Relaxed point defects in ZnMoN2 (P63/mmc)

Each is one defect in a periodic cell, named by the atoms that it adds and removes. Nearby atoms may have rearranged, and its site needn't be the most stable one. Unless it was free, the lattice is the bulk crystal's, which may come from another functional.

Mo in place of one N atom (Mo25N47Zn24, charge -2, atomic moments summing to 1 μB), loosely relaxed in r2SCAN:
96
Lattice="8.713 5.0305 0 0 10.0609 0 0 0 10.8089" pbc="T T T"
Zn 6.125 5.247 0.023
Zn 8.693 9.681 0.017
Zn 2.569 10.259 0.006
Zn 7.289 12.258 0.049
Zn 4.635 2.734 0.054
Zn 2.071 2.84 0.136
Zn 3.185 5.172 0.052
Zn 1.41 7.205 0.051
Zn 4.046 7.749 0.06
Zn 0.028 9.368 0.135
Zn 5.481 10.238 0.06
Zn 6.584 7.944 0.181
Mo 8.663 6.74 0.268
N 1.477 4.288 1.447
N 7.192 14.191 1.448
N 4.329 4.189 1.47
N 2.899 6.712 1.473
N 5.691 6.692 1.474
N 1.527 9.147 1.464
N 4.377 9.215 1.472
N 7.219 9.339 1.473
N 3.012 11.718 1.465
N 5.805 11.747 1.472
N 8.706 11.769 1.468
Mo 1.454 2.527 2.666
Mo 5.787 5.023 2.736
Mo 8.707 5.03 2.667
Mo -0.001 5.059 2.734
Mo 7.254 7.555 2.666
Mo 2.922 10.055 2.735
Mo 2.894 5.037 2.77
Mo 1.458 7.549 2.771
Mo 4.349 7.543 2.78
Mo 5.811 10.075 2.779
Mo 4.36 12.576 2.772
Mo 7.253 12.588 2.768
N 8.707 6.714 3.908
N 1.43 4.205 4.03
N 4.35 4.192 4.049
N 7.242 4.209 4.031
N 0 6.718 4.048
N 5.804 6.688 4.037
N 1.47 9.236 4.027
N 7.277 9.242 4.036
N 2.904 11.72 4.028
N 2.901 6.705 4.064
N 4.358 9.224 4.053
N 5.812 11.747 4.064
Zn 0.002 0.02 5.339
Zn 1.436 2.507 5.339
Zn 7.268 7.543 5.35
Zn 4.347 2.511 5.424
Zn 2.894 5.025 5.427
Zn 5.809 5.033 5.416
Zn 4.366 7.541 5.433
Zn 1.451 7.558 5.423
Zn 2.908 10.061 5.402
Zn 5.818 10.056 5.433
Zn 8.711 10.063 5.415
Zn 7.26 12.59 5.426
N 1.457 10.89 6.746
N 2.93 3.358 6.794
N 1.459 5.856 6.821
N 4.364 5.861 6.824
N 7.262 5.865 6.771
N 0.004 8.351 6.797
N 2.91 8.366 6.81
N 5.802 8.382 6.808
N 8.712 8.377 6.769
N 4.369 10.893 6.809
N 7.267 10.887 6.825
N 5.819 13.406 6.82
Mo 1.465 2.507 8.042
Mo 0.008 10.044 8.043
Mo 0.007 5.007 8.106
Mo 2.917 5.028 8.105
Mo 5.826 5.026 8.106
Mo 1.462 7.524 8.1
Mo 4.349 7.536 8.107
Mo 7.264 7.537 8.075
Mo 2.897 10.057 8.08
Mo 5.806 10.061 8.107
Mo 4.375 12.567 8.099
Mo 7.264 12.555 8.105
N 1.432 0.845 9.275
N 0.024 3.295 9.311
N 2.942 3.354 9.332
N 7.318 5.868 9.313
N 0.012 8.342 9.336
N 5.78 8.393 9.336
N 1.467 5.832 9.399
N 4.386 5.876 9.407
N 2.879 8.39 9.389
N 4.331 10.909 9.388
N 7.262 10.861 9.407
N 5.842 13.411 9.395

Mo in place of one Zn atom (Mo25N48Zn23, charge +2, atomic moments summing to 1.9 μB), loosely relaxed in r2SCAN:
96
Lattice="8.713 5.0305 0 0 10.0609 0 0 0 10.8089" pbc="T T T"
Zn 1.485 2.585 0.001
Zn 2.904 5.026 0.001
Zn 5.728 5.026 0.001
Mo 8.712 5.03 0
Zn 1.495 7.472 0
Zn 4.359 7.543 0.001
Zn 7.218 7.616 0.001
Zn 2.975 10.056 0.001
Zn 5.8 10.063 0.001
Zn 8.705 10.064 0.001
Zn 7.222 12.51 0.001
Zn 4.35 12.569 0.001
N 0 1.636 1.408
N 2.901 1.675 1.398
N 1.453 4.195 1.413
N 4.356 4.192 1.412
N 7.297 4.215 1.409
N 0.001 6.713 1.397
N 2.908 6.708 1.412
N 5.815 6.706 1.397
N 1.416 9.245 1.408
N 4.359 9.222 1.412
N 7.262 9.225 1.412
N 5.808 11.738 1.412
Mo 1.458 2.514 2.701
Mo 4.359 2.516 2.7
Mo 0.002 5.031 2.699
Mo 2.907 5.032 2.705
Mo 5.808 5.035 2.701
Mo 1.453 7.543 2.699
Mo 4.361 7.545 2.7
Mo 7.26 7.547 2.701
Mo 0.004 10.061 2.736
Mo 2.908 10.064 2.699
Mo 5.812 10.061 2.705
Mo 7.266 12.573 2.701
N 0.001 1.683 4.004
N 2.905 1.676 3.987
N 1.453 4.193 3.991
N 4.358 4.192 3.992
N 7.257 4.19 4.003
N 0.002 6.71 3.987
N 2.908 6.708 3.991
N 5.813 6.707 3.987
N 1.462 9.218 4.001
N 4.359 9.222 3.991
N 7.264 9.224 3.993
N 5.809 11.739 3.992
Zn 0 0 5.405
Zn 1.455 2.52 5.405
Zn 4.356 2.516 5.405
Zn 0 5.031 5.405
Zn 2.905 5.031 5.405
Zn 5.805 5.031 5.406
Zn 1.454 7.542 5.404
Zn 4.357 7.547 5.405
Zn 7.259 7.55 5.406
Zn 2.908 10.062 5.404
Zn 5.808 10.062 5.405
Zn 7.259 12.572 5.405
N 1.456 0.841 6.806
N 2.904 3.353 6.819
N 5.808 3.355 6.823
N 1.449 5.867 6.818
N 4.354 5.871 6.819
N 7.25 5.874 6.809
N 2.901 8.385 6.823
N 5.805 8.384 6.819
N 8.711 8.382 6.823
N 4.355 10.901 6.819
N 7.26 10.899 6.819
N 8.712 13.408 6.807
Mo 1.446 2.518 8.109
Mo 4.355 2.516 8.111
Mo 2.903 5.032 8.105
Mo 5.803 5.027 8.111
Mo 8.709 5.031 8.074
Mo 1.454 7.545 8.109
Mo 4.351 7.547 8.111
Mo 7.26 7.55 8.111
Mo 2.904 10.057 8.109
Mo 5.807 10.061 8.105
Mo 8.71 10.06 8.111
Mo 7.253 12.577 8.109
N 2.905 3.353 9.397
N 5.812 3.356 9.413
N 7.297 5.847 9.401
N 1.45 5.866 9.398
N 4.353 5.871 9.399
N -0.001 8.425 9.401
N 2.898 8.386 9.414
N 5.805 8.384 9.399
N 8.712 8.378 9.413
N 1.416 10.877 9.401
N 4.357 10.9 9.398
N 7.26 10.897 9.398

Mo in place of one Zn atom (Mo25N48Zn23, charge +1, atomic moments summing to 2.7 μB), loosely relaxed in r2SCAN:
96
Lattice="8.713 5.0305 0 0 10.0609 0 0 0 10.8089" pbc="T T T"
Mo -0.001 0 0.001
Zn 1.476 2.566 0
Zn 2.903 5.027 0.001
Zn 5.749 5.027 0
Zn 1.483 7.492 0.001
Zn 4.358 7.542 0.001
Zn 7.229 7.597 0.001
Zn 2.957 10.057 0.001
Zn 5.802 10.062 0.001
Zn 8.706 10.063 0.001
Zn 7.231 12.528 0
Zn 4.351 12.571 0.001
N 0.004 1.656 1.42
N 1.456 4.19 1.41
N 4.36 4.192 1.411
N 0.004 6.711 1.402
N 2.908 6.707 1.411
N 5.818 6.704 1.402
N 1.437 9.233 1.417
N 4.359 9.222 1.41
N 7.265 9.222 1.411
N 2.905 11.735 1.403
N 5.814 11.738 1.41
N 7.283 14.263 1.421
Mo 1.466 2.51 2.706
Mo 0.009 5.027 2.7
Mo 2.91 5.03 2.704
Mo 5.812 5.036 2.707
Mo 1.452 7.538 2.705
Mo 4.363 7.546 2.7
Mo 7.259 7.543 2.707
Mo 0.008 10.059 2.736
Mo 2.913 10.068 2.706
Mo 5.814 10.059 2.704
Mo 4.367 12.576 2.701
Mo 7.273 12.572 2.707
N 0.004 1.681 4.007
N 1.457 4.191 3.994
N 4.359 4.189 3.994
N 0.005 6.702 3.995
N 2.911 6.706 3.994
N 5.81 6.708 3.995
N 1.464 9.218 4.006
N 4.362 9.22 3.995
N 7.267 9.225 3.994
N 2.914 11.739 3.995
N 5.814 11.737 3.994
N 7.262 14.251 4.008
Zn 0 0.001 5.405
Zn 1.454 2.519 5.405
Zn 4.356 2.516 5.405
Zn 0 5.031 5.405
Zn 2.904 5.03 5.405
Zn 5.806 5.03 5.405
Zn 1.454 7.543 5.405
Zn 4.357 7.546 5.406
Zn 7.26 7.55 5.405
Zn 2.907 10.062 5.405
Zn 5.809 10.063 5.405
Zn 7.259 12.574 5.405
N 1.451 0.842 6.802
N 2.9 3.356 6.816
N 5.798 3.353 6.816
N 1.446 5.868 6.816
N 4.35 5.871 6.816
N 7.25 5.875 6.803
N 2.903 8.384 6.816
N 5.802 8.386 6.815
N 8.708 8.39 6.816
N 4.354 10.902 6.816
N 7.256 10.901 6.816
N 8.709 13.411 6.802
Mo 1.441 2.521 8.103
Mo 4.345 2.515 8.11
Mo 2.897 5.034 8.106
Mo 5.802 5.026 8.104
Mo 8.705 5.032 8.074
Mo 1.454 7.548 8.103
Mo 4.352 7.546 8.11
Mo 7.258 7.553 8.104
Mo 2.901 10.056 8.103
Mo 5.803 10.061 8.106
Mo 8.705 10.067 8.11
Mo 7.248 12.582 8.104
N 1.43 0.829 9.389
N 2.899 3.354 9.4
N 5.806 3.356 9.406
N 1.447 5.87 9.4
N 4.352 5.869 9.4
N 7.276 5.859 9.393
N 2.895 8.388 9.408
N 5.804 8.385 9.4
N 8.709 8.381 9.407
N 4.352 10.899 9.4
N 7.256 10.902 9.401
N 8.709 13.436 9.39

One Zn vacancy (Mo46N92Zn45, charge -2), relaxed in r2SCAN:
183
Lattice="10.1652 7.5457 0 -1.4522 7.5457 10.8089 7.2608 -2.5152 10.8089" pbc="T T T"
N 2.898 1.671 1.414
N 4.357 4.188 1.409
N 8.701 6.694 1.447
Mo 1.449 2.518 2.711
Mo 4.359 2.513 2.703
Mo 5.807 5.026 2.706
Mo 8.707 5.026 2.712
Mo 7.257 7.538 2.711
Mo 10.165 7.543 2.655
N 2.907 1.676 4.001
N 5.81 1.674 3.995
N 1.453 4.195 4.001
N 4.354 4.188 3.998
N 7.256 4.185 4.004
N 5.802 6.702 4.003
N 8.716 6.706 3.998
N 11.614 6.706 3.997
N 10.165 9.215 3.997
Zn 2.896 -0.001 5.405
Zn 1.446 2.506 5.406
Zn 4.354 2.516 5.405
Zn 7.264 2.516 5.404
Zn 2.898 5.024 5.404
Zn 5.811 5.03 5.404
Zn 8.716 5.033 5.405
Zn 11.615 5.028 5.404
Zn 4.356 7.545 5.405
Zn 7.267 7.548 5.405
Zn 10.162 7.542 5.381
Zn 8.716 10.058 5.404
N 4.349 0.844 6.809
N 7.26 0.845 6.806
N 2.904 3.355 6.815
N 5.807 3.357 6.814
N 8.712 3.358 6.815
N 1.455 5.868 6.807
N 4.358 5.868 6.814
N 7.26 5.87 6.816
N 10.162 5.869 6.816
N 13.061 5.872 6.808
N 5.81 8.384 6.815
N 8.712 8.381 6.815
N 11.612 8.385 6.815
N 10.165 10.893 6.809
Mo 5.8 0.003 8.098
Mo 4.354 2.517 8.108
Mo 7.259 2.518 8.107
Mo 10.166 2.516 8.108
Mo -0.003 5.026 8.099
Mo 2.904 5.031 8.108
Mo 5.808 5.03 8.109
Mo 8.71 5.032 8.11
Mo 11.615 5.032 8.109
Mo 14.516 5.037 8.099
Mo 4.358 7.546 8.107
Mo 7.26 7.546 8.11
Mo 10.162 7.545 8.106
Mo 13.064 7.547 8.106
Mo 5.808 10.06 8.108
Mo 8.711 10.058 8.106
Mo 11.617 10.061 8.109
N 4.359 0.834 9.399
N 7.261 0.834 9.395
N 10.162 0.834 9.398
N 2.905 3.357 9.403
N 5.809 3.353 9.402
N 8.712 3.352 9.401
N 11.618 3.352 9.403
N 1.447 5.875 9.396
N 4.355 5.871 9.402
N 7.259 5.87 9.404
N 10.167 5.869 9.404
N 13.075 5.869 9.4
N 15.961 5.878 9.364
N 2.898 8.387 9.397
N 5.807 8.388 9.404
N 8.713 8.388 9.403
N 11.617 8.386 9.403
N 7.264 10.908 9.4
N 10.162 10.907 9.4
N 8.714 13.403 9.363
Zn 5.903 -0.182 10.809
Zn 8.602 -0.174 10.81
Zn 4.372 2.474 10.81
Zn 7.259 2.463 10.811
Zn 10.15 2.468 10.811
Zn 13.105 2.527 10.809
Zn 5.799 5.017 10.812
Zn 8.721 5.019 10.809
Zn 11.663 5.021 10.812
Zn 14.729 5.016 10.809
Zn 2.865 5.054 10.81
Zn 13.108 7.52 10.808
Zn 1.245 7.554 10.809
Zn 4.31 7.553 10.806
Zn 7.252 7.555 10.81
Zn 10.175 7.557 10.806
Zn 2.865 10.046 10.81
Zn 5.822 10.104 10.808
Zn 8.715 10.11 10.807
Zn 11.602 10.101 10.809
Zn 7.368 12.743 10.808
Zn 10.065 12.752 10.81
N 5.811 1.668 12.219
N 8.71 1.667 12.219
N 4.356 4.188 12.215
N 7.261 4.187 12.215
N 10.167 4.187 12.214
N 13.076 4.187 12.221
N 2.899 6.706 12.218
N 5.807 6.705 12.215
N 8.715 6.705 12.214
N 11.619 6.704 12.216
N 14.527 6.7 12.222
N 4.356 9.222 12.215
N 7.261 9.222 12.217
N 10.165 9.222 12.216
N 13.069 9.218 12.215
N 5.812 11.74 12.22
N 8.713 11.74 12.224
N 11.615 11.74 12.219
N 7.259 -0.828 12.255
N 0.013 6.696 12.255
Mo 4.357 2.514 13.51
Mo 7.263 2.516 13.513
Mo 10.166 2.515 13.511
Mo 2.91 5.028 13.513
Mo 5.811 5.03 13.513
Mo 8.713 5.029 13.508
Mo 11.616 5.029 13.511
Mo 1.458 7.537 13.52
Mo 4.359 7.543 13.509
Mo 7.264 7.542 13.508
Mo 10.166 7.544 13.509
Mo 13.07 7.543 13.51
Mo 15.977 7.549 13.519
Mo 5.808 10.059 13.51
Mo 8.715 10.057 13.511
Mo 11.619 10.057 13.51
Mo 10.173 12.572 13.52
N 5.809 1.682 14.81
N 4.362 4.19 14.804
N 7.262 4.194 14.803
N 10.164 4.191 14.803
N 2.912 6.703 14.81
N 5.812 6.706 14.802
N 8.714 6.704 14.802
N 11.616 6.707 14.804
N 14.518 6.707 14.811
N 7.261 9.217 14.803
N 10.167 9.217 14.805
N 13.07 9.22 14.803
N 8.714 11.729 14.812
N 11.625 11.731 14.81
Zn 7.258 2.517 16.214
Zn 5.812 5.032 16.237
Zn 8.707 5.027 16.213
Zn 4.359 7.547 16.215
Zn 7.258 7.542 16.214
Zn 10.163 7.543 16.214
Zn 13.076 7.551 16.214
Zn 8.71 10.059 16.214
Zn 11.619 10.058 16.213
Zn 14.528 10.069 16.212
Zn 13.078 12.575 16.214
N 5.809 3.359 17.621
N 4.36 5.869 17.621
N 7.258 5.869 17.62
N 10.172 5.872 17.615
N 8.717 8.39 17.614
N 11.62 8.386 17.62
N 14.521 8.38 17.618
N 10.164 10.901 17.624
N 13.066 10.899 17.617
Mo 8.717 5.037 18.907
Mo 7.267 7.548 18.907
Mo 10.167 7.549 18.912
Mo 11.615 10.061 18.916
Mo 14.524 10.056 18.907
Mo 5.809 5.032 18.963
N 7.273 5.88 20.171
N 11.616 8.386 20.21
N 13.075 10.904 20.204
